Relaxed structures from a DFT study of CH3C(O)2CHC(CH)O adsorbed on Ru(10-11)

They can include metastable forms and reference structures, such as a clean host or a free molecule. Learned potentials proposed many of the starting structures, and made any amorphous part.

A slab (C5H5O3Ru56), relaxed in rev-vdW-DF2 with the first 28 atoms held:
69
Lattice="9.7555 0 0 -4.8777 9.4871 0 0 0 25" pbc="T T F"
Ru 3.493 0 6
Ru 8.371 1.355 6
Ru 3.493 2.711 6
Ru -1.385 4.066 6
Ru 3.493 5.421 6
Ru -1.385 6.777 6
Ru 3.493 8.132 6
Ru 0.866 0 6.343
Ru 5.743 1.355 6.343
Ru 0.866 2.711 6.343
Ru 5.744 4.066 6.343
Ru 0.866 5.421 6.343
Ru 5.744 6.777 6.343
Ru 0.866 8.132 6.343
Ru 7.241 0 8.058
Ru 2.363 1.355 8.058
Ru 7.241 2.711 8.058
Ru 2.363 4.066 8.058
Ru -2.515 5.421 8.058
Ru 2.363 6.777 8.058
Ru -2.515 8.132 8.058
Ru 4.614 0 8.401
Ru -0.264 1.355 8.401
Ru 4.614 2.711 8.401
Ru -0.264 4.066 8.401
Ru 4.614 5.421 8.401
Ru -0.264 6.777 8.401
Ru 4.614 8.132 8.401
Ru 1.236 0.006 10.142
Ru 6.104 1.353 10.143
Ru 1.238 2.732 10.128
Ru 1.213 5.427 10.143
Ru 6.106 6.766 10.141
Ru 1.219 8.14 10.148
Ru 6.111 4.069 10.156
Ru 8.357 0.001 10.478
Ru 3.459 1.356 10.478
Ru 8.346 2.712 10.474
Ru 3.476 4.079 10.481
Ru -1.408 5.428 10.487
Ru 3.485 6.796 10.493
Ru -1.419 8.133 10.486
Ru 4.983 0.004 12.112
Ru 0.11 1.424 12.134
Ru 5.019 2.715 12.12
Ru 5.026 5.399 12.149
Ru 0.15 6.797 12.12
Ru 0.149 4.079 12.152
Ru 5.043 8.111 12.151
Ru 2.393 2.75 12.421
Ru 2.371 5.425 12.412
Ru -2.519 6.73 12.409
Ru 2.402 8.062 12.502
Ru -2.542 9.483 12.491
Ru 7.186 1.314 12.552
Ru 7.234 4.101 12.652
C 3.161 9.393 13.857
C 9.427 0.405 14.015
O -0.792 4.117 13.98
O -4.163 8.98 14.036
O 7.355 2.578 14.148
C -0.036 1.798 14.271
C -1.077 2.861 14.639
H 0.937 1.987 14.747
H 2.584 9.272 14.796
C -1.156 3.108 16.134
H -1.9 3.891 16.332
H -0.177 3.436 16.511
H 8.304 2.184 16.65

A slab (C5H5O3Ru56), relaxed in rev-vdW-DF2 with the first 28 atoms held:
69
Lattice="9.7555 0 0 -4.8777 9.4871 0 0 0 25" pbc="T T F"
Ru 3.493 0 6
Ru 8.371 1.355 6
Ru 3.493 2.711 6
Ru -1.385 4.066 6
Ru 3.493 5.421 6
Ru -1.385 6.777 6
Ru 3.493 8.132 6
Ru 0.866 0 6.343
Ru 5.743 1.355 6.343
Ru 0.866 2.711 6.343
Ru 5.744 4.066 6.343
Ru 0.866 5.421 6.343
Ru 5.744 6.777 6.343
Ru 0.866 8.132 6.343
Ru 7.241 0 8.058
Ru 2.363 1.355 8.058
Ru 7.241 2.711 8.058
Ru 2.363 4.066 8.058
Ru -2.515 5.421 8.058
Ru 2.363 6.777 8.058
Ru -2.515 8.132 8.058
Ru 4.614 0 8.401
Ru -0.264 1.355 8.401
Ru 4.614 2.711 8.401
Ru -0.264 4.066 8.401
Ru 4.614 5.421 8.401
Ru -0.264 6.777 8.401
Ru 4.614 8.132 8.401
Ru 1.24 0.009 10.138
Ru 6.098 1.352 10.143
Ru 1.221 2.724 10.142
Ru 6.093 4.07 10.146
Ru 6.107 6.768 10.138
Ru 1.221 5.434 10.157
Ru 1.235 8.146 10.153
Ru 8.363 0.014 10.473
Ru 3.469 1.364 10.479
Ru 8.356 2.707 10.497
Ru 3.487 4.087 10.51
Ru -1.413 5.426 10.48
Ru 3.485 6.773 10.475
Ru -1.42 8.14 10.486
Ru 0.156 1.38 12.135
Ru 5.039 2.685 12.127
Ru 0.142 4.093 12.131
Ru 0.135 6.797 12.117
Ru 5.008 8.106 12.115
Ru 0.14 9.486 12.114
Ru 4.993 5.408 12.18
Ru 2.378 2.767 12.405
Ru 7.254 4.064 12.416
Ru -2.483 6.749 12.431
Ru 2.358 0.047 12.477
Ru 7.277 1.416 12.512
Ru 2.335 5.386 12.505
Ru 2.347 8.153 12.606
C 8.054 0.094 13.889
O 0.703 0.687 14.033
O 2.83 6.729 13.996
C 4.601 9.201 14.03
O 4.809 5.508 14.187
C 5.037 7.851 14.256
C 4.176 6.646 14.638
H -3.711 7.768 14.695
H 7.484 0.2 14.834
C 3.908 6.546 16.135
H 3.304 5.65 16.333
H 3.365 7.434 16.485
H 4.861 6.466 16.675

A slab (C5H5O3Ru56), relaxed in rev-vdW-DF2 with the first 28 atoms held:
69
Lattice="9.7555 0 0 -4.8777 9.4871 0 0 0 25" pbc="T T F"
Ru 3.493 0 6
Ru 8.371 1.355 6
Ru 3.493 2.711 6
Ru -1.385 4.066 6
Ru 3.493 5.421 6
Ru -1.385 6.777 6
Ru 3.493 8.132 6
Ru 0.866 0 6.343
Ru 5.743 1.355 6.343
Ru 0.866 2.711 6.343
Ru 5.744 4.066 6.343
Ru 0.866 5.421 6.343
Ru 5.744 6.777 6.343
Ru 0.866 8.132 6.343
Ru 7.241 0 8.058
Ru 2.363 1.355 8.058
Ru 7.241 2.711 8.058
Ru 2.363 4.066 8.058
Ru -2.515 5.421 8.058
Ru 2.363 6.777 8.058
Ru -2.515 8.132 8.058
Ru 4.614 0 8.401
Ru -0.264 1.355 8.401
Ru 4.614 2.711 8.401
Ru -0.264 4.066 8.401
Ru 4.614 5.421 8.401
Ru -0.264 6.777 8.401
Ru 4.614 8.132 8.401
Ru 1.237 0 10.132
Ru 6.118 1.367 10.146
Ru 1.221 2.714 10.145
Ru 6.1 4.077 10.144
Ru 1.22 5.435 10.143
Ru 6.11 6.793 10.134
Ru 1.242 8.137 10.194
Ru 8.352 0.012 10.475
Ru 3.493 1.341 10.505
Ru -1.399 2.727 10.461
Ru 3.458 4.086 10.483
Ru -1.401 5.437 10.486
Ru 3.472 6.769 10.467
Ru -1.385 8.158 10.491
Ru 0.172 1.373 12.109
Ru 5 2.738 12.133
Ru 0.128 4.05 12.129
Ru 5.044 5.441 12.135
Ru 5.067 8.117 12.108
Ru 5.009 0.018 12.166
Ru 0.091 6.776 12.165
Ru 2.348 2.735 12.416
Ru 7.218 4.053 12.413
Ru 2.359 5.388 12.409
Ru 7.25 1.467 12.485
Ru -2.539 6.725 12.548
Ru 2.356 0.078 12.555
Ru 2.452 8.052 12.557
O -0.986 7.042 13.901
C 7.529 0.183 14
C 0.132 9.222 14.303
C 1.526 8.802 14.391
O -2.207 8.958 14.382
H 8.434 0.109 14.62
O 1.884 7.545 14.555
H 4.837 0.739 14.716
C -1.015 8.289 14.685
C -1.02 7.864 16.146
H -1.903 7.24 16.338
H -0.111 7.29 16.366
H -1.061 8.754 16.789

A slab (C5H5O3Ru56), relaxed in rev-vdW-DF2 with the first 28 atoms held:
69
Lattice="9.7555 0 0 -4.8777 9.4871 0 0 0 25" pbc="T T F"
Ru 3.493 0 6
Ru 8.371 1.355 6
Ru 3.493 2.711 6
Ru -1.385 4.066 6
Ru 3.493 5.421 6
Ru -1.385 6.777 6
Ru 3.493 8.132 6
Ru 0.866 0 6.343
Ru 5.743 1.355 6.343
Ru 0.866 2.711 6.343
Ru 5.744 4.066 6.343
Ru 0.866 5.421 6.343
Ru 5.744 6.777 6.343
Ru 0.866 8.132 6.343
Ru 7.241 0 8.058
Ru 2.363 1.355 8.058
Ru 7.241 2.711 8.058
Ru 2.363 4.066 8.058
Ru -2.515 5.421 8.058
Ru 2.363 6.777 8.058
Ru -2.515 8.132 8.058
Ru 4.614 0 8.401
Ru -0.264 1.355 8.401
Ru 4.614 2.711 8.401
Ru -0.264 4.066 8.401
Ru 4.614 5.421 8.401
Ru -0.264 6.777 8.401
Ru 4.614 8.132 8.401
Ru 6.094 1.37 10.149
Ru 6.094 4.077 10.115
Ru 6.075 6.778 10.119
Ru 1.232 8.146 10.114
Ru 1.218 0 10.152
Ru 1.234 2.706 10.174
Ru 1.235 5.441 10.162
Ru 8.363 0.029 10.491
Ru 3.46 1.352 10.477
Ru -1.38 2.725 10.51
Ru 3.465 4.064 10.479
Ru -1.404 5.423 10.5
Ru 3.469 6.782 10.478
Ru -1.401 8.123 10.509
Ru 5.014 0.012 12.139
Ru 5.016 2.712 12.128
Ru 0.189 4.101 12.139
Ru 5.039 5.428 12.129
Ru 5.012 8.106 12.145
Ru 0.089 1.381 12.193
Ru 0.101 6.777 12.229
Ru 7.201 1.335 12.428
Ru 2.426 5.49 12.439
Ru 2.328 8.126 12.403
Ru -2.512 9.459 12.424
Ru 2.441 2.677 12.491
Ru 7.218 4.044 12.489
Ru -2.527 6.798 12.524
C -1.038 6.172 13.85
O -0.163 1.682 14.115
C -0.958 4.708 14.169
C 0.351 4.089 14.273
O 2.014 2.434 14.371
O -2.069 4.042 14.457
H 1.129 4.779 14.643
C 0.651 2.652 14.747
H -1 6.853 14.723
C 0.514 2.481 16.253
H 0.827 1.465 16.53
H -0.535 2.632 16.541
H 1.148 3.21 16.776
